Relaxed point defects in LaNaTiO4 (P4/nmm)

Each is one defect in a periodic cell, named by the atoms that it adds and removes. Nearby atoms may have rearranged, and its site needn't be the most stable one. Unless it was free, the lattice is the bulk crystal's, which may come from another functional.

Na in place of one La atom (La15Na17O64Ti16, charge -2), loosely relaxed in r2SCAN:
112
Lattice="7.5125 7.5125 0 -7.5125 7.5125 0 0 0 13.1201" pbc="T T T"
O 0.939 4.644 0.927
O -2.862 8.448 0.926
O 4.74 8.447 0.925
O 0.937 8.455 0.933
O 0.939 12.25 0.928
O -2.818 4.698 0.987
O 4.698 4.7 0.987
O 0.942 0.944 1.085
La -0.907 2.786 1.411
La 2.783 2.789 1.414
La -4.718 6.598 1.41
La -0.961 6.56 1.422
La 2.84 6.552 1.424
La 6.594 6.598 1.413
La -0.953 10.345 1.423
La 2.832 10.349 1.422
O -0.935 4.697 3.144
O 0.939 6.573 3.107
O -0.939 8.452 3.113
O 2.819 8.452 3.106
O -2.819 10.324 3.146
O 0.941 10.33 3.113
O 4.695 10.325 3.147
O -0.936 12.204 3.149
O 0.937 2.828 3.213
O 2.812 4.694 3.15
O -2.816 6.577 3.153
O 4.693 6.576 3.156
O -4.684 8.449 3.204
O 6.56 8.449 3.201
O 2.814 12.207 3.152
O 0.937 14.071 3.199
Ti 0.937 0.937 3.609
Ti -2.816 4.695 3.605
Ti 0.938 4.7 3.627
Ti 4.695 4.693 3.606
Ti -2.813 8.451 3.628
Ti 0.941 8.452 3.578
Ti 4.691 8.451 3.626
Ti 0.939 12.202 3.628
O 0.945 8.449 5.331
O -2.814 4.693 5.363
O 0.937 4.746 5.379
O -6.582 8.44 5.373
O -2.773 8.454 5.381
O 4.651 8.455 5.38
O -2.821 12.197 5.363
O 0.939 12.166 5.381
Na -0.926 2.795 5.459
Na 2.796 2.799 5.457
Na -4.719 6.584 5.459
Na -0.929 6.582 5.472
Na 2.816 6.567 5.473
Na 6.589 6.59 5.459
Na -0.94 10.322 5.472
Na 2.829 10.339 5.473
Na 0.938 8.448 7.619
Na 0.934 0.934 7.67
O -0.925 2.804 7.735
O 2.796 2.806 7.733
Na -2.82 4.687 7.672
Na 0.939 4.667 7.671
O -4.704 6.582 7.733
O -0.913 6.604 7.744
O 2.79 6.598 7.745
O 6.578 6.58 7.733
Na -2.845 8.451 7.673
Na 4.728 8.451 7.673
O -0.907 10.296 7.744
O 2.789 10.302 7.745
Na -2.821 12.2 7.672
Na 0.939 12.24 7.674
Ti -0.917 2.795 9.495
Ti 2.793 2.794 9.493
Ti -4.716 6.594 9.493
Ti -0.939 6.574 9.5
Ti 2.816 6.573 9.501
Ti 6.592 6.592 9.494
Ti -0.938 10.327 9.5
Ti 2.815 10.328 9.501
O 0.938 2.836 9.95
O -0.938 4.699 9.936
O 2.814 4.698 9.935
O -2.813 6.573 9.941
O 4.69 6.571 9.941
O 6.551 8.449 9.934
O -4.675 8.45 9.938
O -2.815 10.329 9.93
O 4.691 10.33 9.934
O -0.938 12.202 9.936
O 2.816 12.203 9.934
O 0.938 14.064 9.933
O 0.938 6.571 10.002
O -0.941 8.45 10.006
O 2.819 8.451 10.005
O 0.939 10.33 10.01
Na -6.572 8.449 11.593
La 0.938 4.621 11.663
La -2.82 4.698 11.683
La 4.694 4.695 11.681
La 4.774 8.448 11.66
La -2.892 8.451 11.66
La 0.938 8.451 11.686
La 0.941 12.284 11.663
O -1.067 2.935 12.201
O -4.583 6.454 12.2
O -0.941 6.558 12.204
O 2.819 6.563 12.204
O -0.957 10.339 12.203
O 2.834 10.335 12.203
O -4.564 10.445 12.203
O -1.052 13.962 12.202

Na in place of one La atom (La15Na17O64Ti16, charge -1, atomic moments summing to 0.8 μB), loosely relaxed in r2SCAN:
112
Lattice="7.5125 7.5125 0 -7.5125 7.5125 0 0 0 13.1201" pbc="T T T"
O 0.94 0.943 0.914
O 0.942 4.668 0.944
O -2.836 8.446 0.944
O 4.719 8.448 0.945
O 0.94 12.227 0.943
O -2.82 4.7 0.984
O 4.694 4.702 0.986
O 0.934 8.456 0.958
La -0.972 2.85 1.408
La -4.665 6.544 1.412
La 6.542 6.544 1.411
La -0.939 6.575 1.427
La 2.818 6.574 1.426
La -0.94 10.33 1.426
La 2.817 10.33 1.425
La -4.661 10.36 1.414
O -0.919 0.941 3.124
O 0.938 2.797 3.127
O -6.574 6.593 3.123
O 0.94 6.568 3.147
O -4.716 8.452 3.125
O 2.824 8.452 3.144
O 0.939 10.336 3.146
O -2.815 2.817 3.154
O -4.696 4.697 3.155
O -0.938 4.695 3.152
O 2.816 4.695 3.157
O -2.819 6.574 3.158
O 4.696 6.574 3.161
O -0.945 8.453 3.151
O -2.819 10.328 3.154
O -0.938 12.209 3.155
Ti -2.816 4.695 3.622
Ti 0.938 4.686 3.612
Ti -2.827 8.451 3.613
Ti 0.941 8.453 3.606
Ti 4.704 8.451 3.612
Ti -2.817 12.206 3.625
Ti 0.939 12.215 3.612
Ti 0.938 0.938 3.666
O -2.816 4.689 5.376
O 0.937 4.682 5.364
O -6.576 8.446 5.41
O 0.941 8.45 5.357
O -2.834 8.454 5.365
O 4.712 8.457 5.364
O -2.817 12.201 5.378
O 0.941 12.226 5.364
Na -0.959 2.81 5.477
Na -4.701 6.551 5.475
Na -0.923 6.582 5.476
Na 2.794 6.573 5.473
Na -4.686 10.33 5.477
Na -0.94 10.306 5.472
Na 2.838 10.336 5.477
Na -0.947 14.074 5.476
Na 0.942 8.458 7.631
O -0.931 2.811 7.736
O 2.804 2.811 7.735
Na -2.817 4.686 7.677
Na 0.937 4.663 7.665
O -4.697 6.575 7.734
O -0.914 6.599 7.746
O 2.792 6.597 7.746
O 6.571 6.574 7.733
Na -6.582 8.441 7.693
Na -2.848 8.447 7.665
Na 4.725 8.448 7.665
O -0.91 10.301 7.746
O 2.794 10.307 7.748
Na -2.823 12.194 7.675
Na 0.938 12.234 7.664
Ti -0.92 2.797 9.494
Ti 2.796 2.796 9.493
Ti -4.713 6.59 9.491
Ti -0.937 6.575 9.501
Ti 2.815 6.574 9.502
Ti 6.588 6.589 9.49
Ti -0.937 10.326 9.502
Ti 2.816 10.328 9.504
O 0.938 2.837 9.947
O -0.939 4.699 9.949
O -4.674 8.449 9.935
O 6.549 8.449 9.934
O -2.815 10.329 9.946
O -0.941 12.202 9.949
O 0.938 14.06 9.93
O 2.817 4.698 9.95
O -2.812 6.573 9.953
O 0.939 6.572 10.006
O 4.69 6.571 9.955
O -0.939 8.451 10.007
O 2.818 8.451 10.003
O 0.939 10.331 10.008
O 4.692 10.33 9.951
O 2.819 12.203 9.952
Na -6.576 8.436 11.429
La 0.937 4.636 11.661
La -2.817 4.696 11.669
La -2.88 8.452 11.662
La 0.943 8.45 11.685
La 4.754 8.45 11.664
La -2.816 12.205 11.669
La 0.938 12.27 11.66
O -1.062 2.935 12.21
O -4.58 6.457 12.212
O -0.942 6.567 12.214
O 2.819 6.568 12.214
O -0.949 10.334 12.213
O 2.826 10.334 12.213
O -4.569 10.449 12.214
O -1.054 13.968 12.211

Na in place of one Ti atom (La16Na17O64Ti15, charge -3), loosely relaxed in r2SCAN:
112
Lattice="7.5125 7.5125 0 -7.5125 7.5125 0 0 0 13.1201" pbc="T T T"
O -6.573 8.448 0.81
O -2.816 4.695 0.898
O 0.941 4.804 0.86
O -2.708 8.454 0.859
O 0.942 8.453 0.887
O 4.591 8.454 0.86
O 0.943 12.104 0.861
O -2.815 12.208 0.897
La -0.929 6.58 1.438
La 2.811 6.581 1.44
La -0.931 10.326 1.439
La 2.814 10.324 1.44
La -0.915 2.795 1.502
La 2.795 2.794 1.502
La -4.72 6.597 1.501
La -0.912 14.109 1.503
O 0.94 2.96 3.004
O -4.552 8.451 3.006
O 6.433 8.452 3.01
O 0.941 13.945 3.012
O -0.949 4.727 3.123
O 2.829 4.727 3.124
O -2.785 6.563 3.122
O 0.94 6.593 3.133
O 4.666 6.564 3.124
O -0.92 8.452 3.132
O 2.801 8.453 3.132
O -2.784 10.341 3.126
O 0.94 10.312 3.13
O 4.665 10.34 3.127
O -0.948 12.178 3.125
O 2.829 12.177 3.126
Ti -2.816 4.696 3.628
Ti 0.94 4.688 3.621
Ti 4.696 4.696 3.627
Ti -2.824 8.452 3.621
Ti 0.941 8.453 3.646
Ti 4.705 8.452 3.624
Ti 0.94 12.216 3.625
Na 0.942 0.941 3.705
O -2.819 4.696 5.369
O 0.942 4.675 5.387
O 4.692 4.694 5.369
O -2.836 8.451 5.387
O 0.938 8.45 5.402
O 4.717 8.452 5.389
O 0.941 12.227 5.39
Na -0.992 6.525 5.457
Na 2.87 6.518 5.459
Na -0.995 10.381 5.459
Na 2.874 10.38 5.46
Na -0.674 2.551 5.554
Na 2.548 2.563 5.554
Na -4.958 6.848 5.555
Na -0.668 14.355 5.554
O 0.94 0.943 5.83
Na -2.826 4.687 7.6
Na 0.938 4.656 7.636
Na 4.696 4.699 7.599
Na -2.859 8.452 7.637
Na 4.738 8.451 7.64
Na 0.939 12.25 7.64
Na 0.931 8.439 7.655
O -1.058 2.932 7.774
O 2.938 2.937 7.774
O -4.582 6.456 7.774
O 6.462 6.461 7.774
O -0.957 6.552 7.752
O 2.832 6.553 7.753
O -0.959 10.345 7.753
O 2.832 10.344 7.752
Na 0.938 0.942 7.957
Ti -0.964 2.842 9.507
Ti 2.843 2.842 9.507
Ti -4.671 6.549 9.507
Ti 6.55 6.549 9.507
Ti -0.943 6.569 9.503
Ti 2.821 6.57 9.503
Ti -0.942 10.333 9.503
Ti 2.819 10.331 9.503
O 0.94 2.826 9.891
O 0.939 6.572 9.946
O -4.687 8.452 9.89
O -0.939 8.45 9.943
O 2.818 8.451 9.946
O 6.566 8.452 9.887
O 0.939 10.33 9.947
O 0.94 14.078 9.891
O -0.944 4.706 10.013
O 2.822 4.707 10.012
O -2.806 6.568 10.012
O 4.685 6.569 10.012
O -2.805 10.334 10.013
O 4.683 10.334 10.011
O -0.943 12.196 10.011
O 2.821 12.196 10.009
La -2.816 4.694 11.708
La 0.937 4.694 11.685
La -6.574 8.449 11.661
La -2.818 8.453 11.682
La 0.94 8.451 11.676
La 4.697 8.452 11.682
La -2.814 12.206 11.708
La 0.938 12.21 11.685
O -0.921 2.797 12.164
O 2.798 2.799 12.163
O -4.709 6.59 12.163
O -0.924 6.593 12.153
O 2.804 6.59 12.153
O 6.589 6.592 12.165
O -0.92 10.312 12.154
O 2.8 10.314 12.153

Na in place of one Ti atom (La16Na17O64Ti15, charge -2, atomic moments summing to 0.8 μB), loosely relaxed in r2SCAN:
112
Lattice="7.5125 7.5125 0 -7.5125 7.5125 0 0 0 13.1201" pbc="T T T"
O -6.58 8.436 0.832
O -2.818 4.69 0.911
O 4.695 4.695 0.91
O 0.945 4.821 0.867
O -2.709 8.459 0.872
O 0.942 8.457 0.89
O 4.613 8.454 0.879
O 0.943 12.123 0.88
La -0.931 6.582 1.436
La 2.815 6.585 1.439
La -0.929 10.33 1.44
La 2.813 10.326 1.446
La -0.924 2.796 1.491
La -4.722 6.595 1.495
La 6.608 6.608 1.497
La -4.705 10.318 1.484
O 0.945 2.968 2.991
O -4.548 8.461 3.012
O -0.95 4.723 3.143
O 2.835 4.726 3.145
O -2.79 6.566 3.138
O 0.942 6.592 3.141
O 4.677 6.568 3.142
O -0.919 8.455 3.135
O 2.804 8.453 3.139
O 6.445 8.461 3.056
O 0.94 10.321 3.149
O -0.945 12.194 3.142
O 2.827 12.187 3.147
O 0.944 13.968 3.064
O -2.783 10.347 3.151
O 4.667 10.344 3.154
Ti -2.818 4.701 3.626
Ti 0.94 4.69 3.618
Ti 4.701 4.702 3.62
Ti -2.82 8.453 3.619
Ti 0.942 8.456 3.639
Ti 4.704 8.454 3.633
Ti 0.941 12.227 3.638
Na 0.959 0.974 3.664
O 0.948 4.637 5.387
O -2.82 4.708 5.379
O 4.7 4.703 5.378
O 0.936 8.449 5.398
O 4.735 8.441 5.403
O -2.859 8.452 5.39
O 0.931 12.262 5.407
Na -0.873 2.727 5.471
Na 2.826 6.545 5.458
Na -0.969 6.558 5.459
Na 6.568 6.606 5.501
Na -4.751 6.678 5.503
Na -4.711 10.288 5.452
Na -0.96 10.343 5.458
Na 2.83 10.37 5.46
O 0.977 0.998 5.805
Na -2.819 4.695 7.621
Na 0.936 4.656 7.641
Na 4.687 4.687 7.628
Na -2.846 8.448 7.65
O -0.953 6.558 7.749
O 2.83 6.557 7.745
Na 0.937 8.43 7.658
Na 4.719 8.457 7.656
O -4.673 10.347 7.741
O -0.953 10.343 7.744
O 2.833 10.348 7.747
Na 0.942 12.233 7.658
O -0.993 2.871 7.754
O -4.628 6.507 7.767
O -1.003 14.019 7.764
Na -6.603 8.383 7.993
Ti -0.956 2.83 9.502
Ti -4.675 6.55 9.513
Ti -0.941 6.568 9.503
Ti 2.818 6.566 9.499
Ti -4.689 10.332 9.493
Ti -0.943 10.328 9.498
Ti 2.819 10.329 9.5
Ti -0.962 14.062 9.512
O 0.937 2.813 9.918
O 0.94 6.573 9.948
O -4.697 8.446 9.919
O -0.938 8.45 9.945
O 2.819 8.449 9.942
O 6.569 8.447 9.91
O 0.939 10.329 9.945
O 0.937 14.077 9.911
O -0.941 4.698 9.984
O 2.818 4.692 9.967
O -2.809 6.567 9.993
O 4.686 6.564 9.991
O -2.817 10.327 9.969
O 4.69 10.33 9.988
O -0.946 12.197 9.991
O 2.822 12.198 9.997
La 0.934 0.936 11.676
La -2.815 4.692 11.704
La 0.941 4.699 11.681
La 4.697 8.448 11.686
La -2.814 8.451 11.683
La 0.941 8.452 11.673
La -2.82 12.201 11.699
La 0.936 12.2 11.686
O -0.929 2.812 12.171
O 2.813 2.815 12.168
O -4.705 6.582 12.169
O -0.933 6.581 12.156
O 2.818 6.58 12.155
O -0.934 10.324 12.158
O 2.809 10.314 12.162
O -0.929 14.093 12.167

La in place of one O atom (La17Na16O63Ti16, charge +3), loosely relaxed in r2SCAN:
112
Lattice="7.5125 7.5125 0 -7.5125 7.5125 0 0 0 13.1201" pbc="T T T"
O -2.778 4.747 0.892
O 0.905 4.77 0.889
O -2.829 8.45 0.912
O 0.909 8.452 0.882
O 0.905 12.13 0.888
O -2.775 12.158 0.891
O 0.738 0.941 1.046
O 4.8 8.449 0.984
La -0.966 2.853 1.436
La -4.606 6.529 1.402
La -0.916 6.564 1.429
La 2.785 6.555 1.39
La -0.918 10.336 1.429
La 2.786 10.347 1.389
La -4.602 10.373 1.402
La -0.961 14.049 1.436
O 0.99 2.833 3.039
O -6.523 6.556 3.038
O 2.777 8.452 2.991
O -4.679 4.696 3.066
O 2.834 4.694 3.064
O 4.657 6.571 3.079
O -4.647 8.451 3.137
O -0.92 8.451 3.145
O 4.655 10.33 3.079
O -2.794 6.561 3.164
O 0.945 6.561 3.152
O -2.793 10.341 3.164
O 0.945 10.343 3.151
O -0.932 4.672 3.266
Ti -6.5 8.451 3.3
O -0.932 12.231 3.266
Ti 4.629 8.451 3.503
O 6.552 8.452 3.498
Ti -2.827 4.676 3.642
Ti 0.974 4.682 3.625
Ti 4.685 4.713 3.642
Ti -2.789 8.451 3.615
Ti 0.966 8.452 3.582
Ti 0.974 12.221 3.626
O 0.956 8.453 5.345
O 4.425 8.45 5.341
O -2.966 4.686 5.398
O 1.118 4.698 5.38
O 4.545 4.7 5.398
Na -0.895 6.908 5.377
O -2.724 8.451 5.373
Na -0.896 9.997 5.372
O 1.118 12.207 5.381
Na -4.593 6.505 5.468
Na 2.77 6.559 5.464
Na 2.774 10.343 5.462
Na -4.6 10.389 5.465
La -0.901 0.94 5.955
Na -0.921 4.349 6.177
Na -0.923 12.554 6.179
O -0.823 2.62 7.627
O -0.91 6.325 7.611
O 6.69 6.772 7.627
O -0.923 10.576 7.61
Na 4.373 4.626 7.731
Na 1.263 4.733 7.724
Na -3.133 4.767 7.732
Na -2.886 8.465 7.663
Na 0.93 8.452 7.662
Na 4.119 8.451 7.739
Na 1.266 12.171 7.723
O -4.674 6.604 7.807
O 2.781 6.551 7.786
O -4.676 10.3 7.807
O 2.785 10.353 7.785
Na -6.195 8.452 8.099
Ti -0.92 2.776 9.449
Ti -0.921 6.525 9.365
Ti 6.593 6.615 9.449
Ti -0.923 10.38 9.364
Ti -4.653 6.576 9.575
Ti 2.804 6.574 9.551
O -0.92 8.452 9.647
Ti -4.655 10.328 9.576
Ti 2.804 10.33 9.55
O -2.784 2.785 9.881
O 0.942 2.765 9.939
O -0.915 4.636 9.887
O -2.764 6.543 9.943
O -6.57 6.626 9.937
O 4.728 6.606 9.879
O 2.799 8.452 9.939
O -2.766 10.359 9.943
O -0.916 12.267 9.886
O -0.915 0.939 10.034
O -4.682 4.699 9.965
O 2.83 4.692 9.965
O 0.917 6.546 9.955
O -4.647 8.452 10.007
O 0.916 10.358 9.951
La 0.885 8.452 11.637
La -2.77 12.23 11.65
La -2.769 4.672 11.651
La 0.923 4.679 11.66
La -6.572 8.45 11.722
La -2.737 8.451 11.654
La 4.695 8.452 11.691
La 0.923 12.227 11.659
O 2.785 2.813 12.143
O -4.726 6.578 12.142
O -0.942 6.634 12.142
O 2.88 6.595 12.108
O -0.94 10.269 12.141
O 2.875 10.309 12.108
O -0.936 2.859 12.17
O -0.938 14.044 12.17

La in place of one O atom (La17Na16O63Ti16, charge +5), loosely relaxed in r2SCAN:
112
Lattice="7.5125 7.5125 0 -7.5125 7.5125 0 0 0 13.1201" pbc="T T T"
O -2.731 4.754 0.932
O 0.821 4.768 0.887
O -2.699 12.281 0.887
O 0.854 12.269 0.933
O 1.053 8.524 0.951
O 4.58 8.525 0.951
O -6.285 8.469 1.25
La 2.818 2.989 1.3
La -4.693 6.477 1.293
O -3.103 8.471 1.251
La -0.993 2.953 1.372
La -0.899 6.544 1.367
La 6.533 6.544 1.364
La 2.817 6.672 1.403
La 2.816 10.309 1.425
La -0.884 10.466 1.372
O -0.944 0.956 3.031
O 1.015 2.889 3.049
O -0.932 8.469 3.033
O -2.887 10.404 3.049
O 2.819 4.802 3.086
O 0.925 6.63 3.108
O 4.712 6.63 3.107
O 2.818 12.167 3.13
O -2.756 2.851 3.179
O -0.968 4.803 3.204
O -6.294 6.665 3.231
O -3.091 6.663 3.23
O 0.879 10.364 3.18
O -0.907 12.319 3.203
Ti 0.808 1.028 3.313
Ti -2.685 8.541 3.312
O 2.818 8.513 3.375
Ti -2.826 4.694 3.622
Ti 0.954 4.76 3.585
Ti 4.684 4.761 3.586
Ti 0.937 8.474 3.632
Ti 4.698 8.474 3.632
Ti 0.95 12.206 3.622
O -6.295 8.586 5.109
O -3.108 8.59 5.105
O 0.99 4.726 5.333
O 4.648 4.727 5.334
La -4.696 6.846 5.289
Na -0.875 2.832 5.448
Na 2.815 2.934 5.422
O -2.897 4.878 5.397
O 0.727 8.423 5.367
O 4.909 8.425 5.366
Na -1.002 10.347 5.448
O 1.021 12.39 5.396
Na 2.819 6.256 5.499
Na -0.76 6.518 5.457
Na 6.404 6.524 5.457
Na 2.818 9.096 5.791
Na 2.818 11.717 6.532
Na 0.85 1.146 7.581
O -4.7 6.501 7.605
Na -2.73 8.657 7.58
O -0.899 2.883 7.723
Na 1.004 4.722 7.658
Na 4.628 4.723 7.657
Na -2.344 4.797 7.696
O -0.914 6.624 7.722
O 6.553 6.624 7.722
O 2.815 6.739 7.709
Na 0.782 8.422 7.704
Na 4.851 8.42 7.704
O -4.697 10.314 7.692
O -0.983 10.398 7.723
Na 0.468 12.307 7.694
O 2.816 10.016 7.772
Ti 2.816 2.837 9.438
Ti -4.696 6.569 9.413
Ti -0.923 2.856 9.48
Ti -0.933 6.631 9.475
Ti 2.816 6.639 9.457
Ti 6.568 6.63 9.475
Ti 2.816 10.283 9.504
Ti -0.956 10.369 9.48
O -4.696 4.701 9.828
O 2.816 4.742 9.835
O -0.905 0.98 9.923
O -6.554 6.597 9.914
O -2.837 6.596 9.91
O 4.7 6.636 9.95
O -4.696 8.453 9.915
O -0.974 8.493 9.922
O -2.807 2.831 9.96
O 0.95 2.842 9.955
O -0.945 4.737 9.957
O 0.934 6.636 9.954
O 0.928 10.342 9.96
O -2.83 10.355 9.955
O -0.934 12.25 9.957
O 2.816 8.472 10.124
La 0.951 0.971 11.602
La -2.843 4.72 11.602
La 0.968 4.747 11.601
La 4.666 4.752 11.6
La -2.829 8.479 11.601
La 0.964 12.228 11.602
La 0.903 8.493 11.669
La 4.731 8.49 11.668
O 2.819 2.88 12.128
O -4.696 6.556 12.092
O -0.897 2.756 12.187
O 2.816 6.468 12.194
O -1.004 6.725 12.177
O 6.639 6.726 12.175
O -0.982 10.269 12.187
O 2.819 10.51 12.186

La in place of one O atom (La17Na16O63Ti16, charge +4, atomic moments summing to 0.6 μB), loosely relaxed in r2SCAN:
112
Lattice="7.5125 7.5125 0 -7.5125 7.5125 0 0 0 13.1201" pbc="T T T"
O -2.73 4.747 0.92
O 0.81 4.739 0.908
O 1.027 8.533 0.936
O 4.608 8.53 0.937
O -2.687 12.254 0.908
O 0.851 12.257 0.919
O -6.391 8.436 1.133
O -2.998 8.433 1.132
La 2.819 2.918 1.34
La -4.695 6.509 1.318
La -0.988 2.929 1.391
La -0.945 6.542 1.389
La 2.817 6.648 1.394
La 2.82 10.324 1.395
La -0.895 10.44 1.391
La -0.934 14.054 1.389
O -0.934 0.951 3.062
O 0.991 2.877 3.073
O 2.818 4.77 3.068
O 0.922 6.609 3.095
O 4.713 6.608 3.096
O -0.944 8.463 3.062
O -2.869 10.39 3.073
O 2.817 12.166 3.084
O -2.788 2.849 3.179
O 2.818 8.502 3.22
O 0.91 10.361 3.177
O -0.98 4.783 3.27
O -6.345 6.623 3.256
O -3.047 6.624 3.256
O -0.898 12.295 3.269
Ti 0.87 1.022 3.378
Ti -2.748 8.536 3.378
Ti 0.959 4.753 3.6
Ti 4.677 4.753 3.6
Ti 0.947 8.462 3.576
Ti 4.688 8.462 3.576
Ti -2.842 4.68 3.655
Ti 0.964 12.192 3.655
O -6.375 8.562 5.184
O -3.02 8.562 5.183
O 1.023 4.75 5.345
O 4.615 4.747 5.346
La -4.697 6.831 5.266
O 0.864 8.434 5.323
O 4.77 8.436 5.324
Na -0.812 2.666 5.417
O -3.061 4.798 5.435
Na -0.7 6.608 5.414
Na 6.333 6.611 5.416
Na 2.816 9.9 5.406
Na -1.062 10.178 5.416
O 1.183 12.309 5.436
Na 2.817 2.949 5.462
Na 2.819 6.534 5.483
Na 2.816 12.069 7.132
Na -2.083 4.726 7.51
Na 0.204 12.236 7.512
Na 0.898 1.1 7.614
O -4.696 6.793 7.64
Na 0.943 8.409 7.614
Na 4.692 8.411 7.616
Na -2.775 8.61 7.614
O -0.845 2.82 7.708
Na 1.103 4.723 7.655
Na 4.528 4.722 7.656
O -0.885 6.648 7.702
O 6.524 6.65 7.703
O 2.815 9.994 7.719
O -1.036 10.33 7.708
O 2.816 6.622 7.762
O -4.695 10.325 7.75
Ti -4.695 6.623 9.444
Ti -0.92 2.827 9.468
Ti 2.817 2.831 9.501
Ti -0.928 6.626 9.46
Ti 2.818 6.605 9.51
Ti 6.564 6.627 9.461
Ti -0.958 10.34 9.468
Ti 2.817 10.263 9.458
O -4.696 4.709 9.639
O -2.81 2.814 9.934
O -0.955 4.725 9.901
O 2.818 4.719 9.911
O -6.559 6.613 9.928
O -2.831 6.612 9.928
O 0.932 10.326 9.936
O -0.923 12.237 9.9
O -0.912 0.967 9.956
O 0.941 2.832 9.99
O 0.928 6.611 9.972
O 4.708 6.612 9.972
O -4.695 8.468 10.021
O -0.965 8.479 9.955
O -2.819 10.344 9.989
O 2.818 8.457 10.102
La -2.845 4.708 11.588
La 0.939 4.735 11.634
La 4.695 4.735 11.635
La 0.967 12.224 11.587
La 0.932 0.956 11.653
La -2.808 8.469 11.653
La 0.903 8.478 11.663
La 4.732 8.481 11.665
O -4.693 6.48 12.092
O 2.815 10.524 12.139
O -0.92 2.78 12.188
O 2.817 2.882 12.166
O 2.819 6.489 12.188
O -0.984 6.678 12.184
O 6.619 6.679 12.185
O -0.954 10.294 12.186

La in place of one Na atom (La17Na15O64Ti16, charge +2), loosely relaxed in r2SCAN:
112
Lattice="7.5125 7.5125 0 -7.5125 7.5125 0 0 0 13.1201" pbc="T T T"
O 0.939 0.938 0.932
O -2.815 4.694 0.925
O 0.941 4.667 0.917
O 4.694 4.697 0.925
O -2.847 8.45 0.918
O 0.939 8.453 0.927
O 4.724 8.455 0.916
O 0.937 12.238 0.917
La -0.933 2.817 1.441
La -4.7 6.579 1.443
La -0.935 6.572 1.446
La 2.813 6.579 1.449
La -4.698 10.324 1.442
La -0.942 10.332 1.446
La 2.816 10.331 1.448
La -0.934 14.086 1.442
O -2.81 2.817 3.145
O -4.696 4.703 3.142
O -0.938 4.689 3.145
O 2.816 4.689 3.143
O -2.824 6.575 3.143
O 0.938 6.569 3.141
O 4.702 6.575 3.142
O -0.945 8.452 3.138
O 2.822 8.453 3.137
O -2.825 10.33 3.147
O 0.938 10.335 3.137
O -0.938 12.216 3.145
O -0.926 0.939 3.162
O 0.939 2.804 3.165
O -6.574 6.588 3.166
O -4.71 8.452 3.166
Ti 0.939 0.94 3.637
Ti -2.817 4.696 3.616
Ti 0.939 4.697 3.628
Ti 4.696 4.697 3.616
Ti -2.817 8.452 3.629
Ti 0.939 8.453 3.608
Ti 4.694 8.452 3.627
Ti 0.939 12.207 3.628
O 0.929 0.937 5.44
Na -1.034 2.91 5.427
Na 2.909 2.929 5.435
O -2.82 4.695 5.371
O 0.94 4.703 5.376
O 4.694 4.699 5.372
Na -4.6 6.478 5.433
Na 6.489 6.49 5.424
O -2.808 8.449 5.377
O 0.938 8.453 5.356
O 4.687 8.451 5.375
O 0.941 12.198 5.376
Na -0.92 6.601 5.451
Na 2.797 6.598 5.452
Na -0.921 10.307 5.453
Na 2.797 10.312 5.452
Na -2.817 4.676 7.647
Na 4.711 4.716 7.647
Na 0.939 4.811 7.643
Na 0.933 8.447 7.619
Na -2.711 8.455 7.645
Na 4.588 8.459 7.644
Na 0.938 12.101 7.644
O -0.934 6.576 7.74
O 2.808 6.582 7.74
O -0.931 10.326 7.741
O 2.81 10.316 7.741
La 0.939 0.94 7.78
O -0.852 2.726 7.759
O 2.726 2.724 7.759
O -4.788 6.668 7.76
O -0.846 14.171 7.76
Ti -0.97 2.848 9.546
Ti 2.849 2.849 9.544
Ti -4.665 6.543 9.546
Ti -0.928 6.586 9.488
Ti 2.804 6.587 9.488
Ti -0.927 10.318 9.489
Ti 2.803 10.316 9.49
Ti -0.969 14.055 9.547
O -0.9 0.939 9.917
O 0.939 2.783 9.924
O -6.573 6.61 9.925
O -4.733 8.453 9.925
O -0.94 4.7 9.954
O 2.815 4.701 9.952
O -2.813 6.577 9.959
O 0.938 6.57 9.966
O 4.69 6.574 9.956
O -0.941 8.452 9.963
O 2.818 8.451 9.969
O -2.813 10.328 9.953
O 0.939 10.331 9.971
O 4.69 10.326 9.955
O -0.937 12.203 9.956
O 2.816 12.202 9.95
La 0.938 0.94 11.703
La -2.817 4.691 11.696
La 0.937 4.709 11.688
La 0.935 8.443 11.693
La -2.809 8.461 11.689
La 4.688 8.456 11.686
La -2.814 12.201 11.696
La 0.939 12.203 11.69
O -0.936 2.814 12.133
O 2.814 2.821 12.135
O -4.695 6.573 12.135
O 6.571 6.58 12.134
O -0.949 6.569 12.184
O 2.827 6.566 12.185
O -0.941 10.331 12.185
O 2.817 10.335 12.185
